Relaxed crystal structures

Ti24Al8C16O (P3m1), no spin, relaxed in r2SCAN:
{"group": "P3m1", "cell": {"a": 6.146, "c": 18.821}, "sites": [["Ti", "1a", 0, 0, 0], ["Ti", "3d", 0.4993, 0.5007, 0.0018], ["Ti", "1a", 0, 0, 0.5069], ["Ti", "3d", 0.5006, 0.4994, 0.5068], ["Ti", "1c", "2/3", "1/3", 0.128], ["Ti", "3d", 0.1635, 0.8365, 0.1277], ["Ti", "1c", "2/3", "1/3", 0.3794], ["Ti", "3d", 0.1683, 0.8317, 0.3816], ["Ti", "1b", "1/3", "2/3", 0.6325], ["Ti", "3d", 0.8334, 0.1666, 0.6326], ["Ti", "1b", "1/3", "2/3", 0.8754], ["Ti", "3d", 0.8332, 0.1668, 0.8753], ["Al", "1a", 0, 0, 0.2738], ["Al", "3d", 0.4954, 0.5046, 0.2572], ["Al", "1a", 0, 0, 0.754], ["Al", "3d", 0.4997, 0.5003, 0.7541], ["C", "1b", "1/3", "2/3", 0.0698], ["C", "3d", 0.8324, 0.1676, 0.0694], ["C", "1b", "1/3", "2/3", 0.439], ["C", "3d", 0.8329, 0.1671, 0.438], ["C", "1c", "2/3", "1/3", 0.5756], ["C", "3d", 0.1666, 0.8334, 0.5756], ["C", "1c", "2/3", "1/3", 0.9324], ["C", "3d", 0.1667, 0.8333, 0.9325], ["O", "1a", 0, 0, 0.1823]]}

Ti24Al8C16O (P-6m2), no spin, relaxed in r2SCAN:
{"group": "P-6m2", "cell": {"a": 6.154, "c": 18.589}, "sites": [["Ti", "2g", 0, 0, 0.2498], ["Ti", "6n", 0.5005, 0.4995, 0.2497], ["Ti", "2i", "2/3", "1/3", 0.1197], ["Ti", "6n", 0.1672, 0.8328, 0.1233], ["Ti", "2h", "1/3", "2/3", 0.3769], ["Ti", "6n", 0.8334, 0.1666, 0.377], ["Al", "1a", 0, 0, 0], ["Al", "3j", 0.4891, 0.5109, 0], ["Al", "1b", 0, 0, 0.5], ["Al", "3k", 0.499, 0.501, 0.5], ["C", "2h", "1/3", "2/3", 0.1811], ["C", "6n", 0.8325, 0.1675, 0.18], ["C", "2i", "2/3", "1/3", 0.3193], ["C", "6n", 0.1665, 0.8335, 0.3193], ["O", "1e", "2/3", "1/3", 0]]}

Ti12Ga4BC8 (P-6m2), no spin, relaxed in r2SCAN:
{"group": "P-6m2", "cell": {"a": 6.197, "c": 18.202}, "sites": [["Ti", "2g", 0, 0, 0.2454], ["Ti", "6n", 0.4988, 0.5012, 0.2477], ["Ti", "2i", "2/3", "1/3", 0.1222], ["Ti", "6n", 0.1701, 0.8299, 0.1156], ["Ti", "2h", "1/3", "2/3", 0.3803], ["Ti", "6n", 0.8339, 0.1661, 0.376], ["Ga", "1a", 0, 0, 0], ["Ga", "3j", 0.525, 0.475, 0], ["Ga", "1b", 0, 0, 0.5], ["Ga", "3k", 0.5245, 0.4755, 0.5], ["C", "2h", "1/3", "2/3", 0.1783], ["C", "6n", 0.8346, 0.1654, 0.1769], ["C", "2i", "2/3", "1/3", 0.3176], ["C", "6n", 0.166, 0.834, 0.3188], ["B", "1c", "1/3", "2/3", 0], ["B", "1d", "1/3", "2/3", 0.5]]}

Ti24Ga8C16O (P3m1), no spin, relaxed in r2SCAN:
{"group": "P3m1", "cell": {"a": 6.162, "c": 18.507}, "sites": [["Ti", "1a", 0, 0, 0], ["Ti", "3d", 0.4995, 0.5005, 0.0019], ["Ti", "1a", 0, 0, 0.509], ["Ti", "3d", 0.5009, 0.4991, 0.5089], ["Ti", "1c", "2/3", "1/3", 0.1307], ["Ti", "3d", 0.1635, 0.8365, 0.1296], ["Ti", "1c", "2/3", "1/3", 0.3786], ["Ti", "3d", 0.1693, 0.8307, 0.3823], ["Ti", "1b", "1/3", "2/3", 0.6365], ["Ti", "3d", 0.8334, 0.1666, 0.6366], ["Ti", "1b", "1/3", "2/3", 0.8737], ["Ti", "3d", 0.8331, 0.1669, 0.8734], ["Ga", "1a", 0, 0, 0.2806], ["Ga", "3d", 0.4935, 0.5065, 0.2576], ["Ga", "1a", 0, 0, 0.7552], ["Ga", "3d", 0.4997, 0.5003, 0.7552], ["C", "1b", "1/3", "2/3", 0.0709], ["C", "3d", 0.8321, 0.1679, 0.0706], ["C", "1b", "1/3", "2/3", 0.4405], ["C", "3d", 0.8328, 0.1672, 0.4387], ["C", "1c", "2/3", "1/3", 0.5789], ["C", "3d", 0.1666, 0.8334, 0.5788], ["C", "1c", "2/3", "1/3", 0.9314], ["C", "3d", 0.1667, 0.8333, 0.9314], ["O", "1a", 0, 0, 0.1831]]}

Ti24Ga8C16O (P-6m2), no spin, relaxed in r2SCAN:
{"group": "P-6m2", "cell": {"a": 6.186, "c": 18.186}, "sites": [["Ti", "2g", 0, 0, 0.2502], ["Ti", "6n", 0.5006, 0.4994, 0.2497], ["Ti", "2i", "2/3", "1/3", 0.1159], ["Ti", "6n", 0.1667, 0.8333, 0.1214], ["Ti", "2h", "1/3", "2/3", 0.3794], ["Ti", "6n", 0.8332, 0.1668, 0.3796], ["Ga", "1a", 0, 0, 0], ["Ga", "3j", 0.4803, 0.5197, 0], ["Ga", "1b", 0, 0, 0.5], ["Ga", "3k", 0.4985, 0.5015, 0.5], ["C", "2h", "1/3", "2/3", 0.18], ["C", "6n", 0.8323, 0.1677, 0.1786], ["C", "2i", "2/3", "1/3", 0.3208], ["C", "6n", 0.1664, 0.8336, 0.3209], ["O", "1e", "2/3", "1/3", 0]]}

Ti3GaC2 (P63/mmc), relaxed in LDA:
{"group": "P6_3/mmc", "cell": {"a": 3.032, "c": 17.947}, "sites": [["Ti", "2a", 0, 0, 0], ["Ti", "4f", "1/3", "2/3", 0.1298], ["Ga", "2b", 0, 0, 0.25], ["C", "4f", "1/3", "2/3", 0.5708]]}
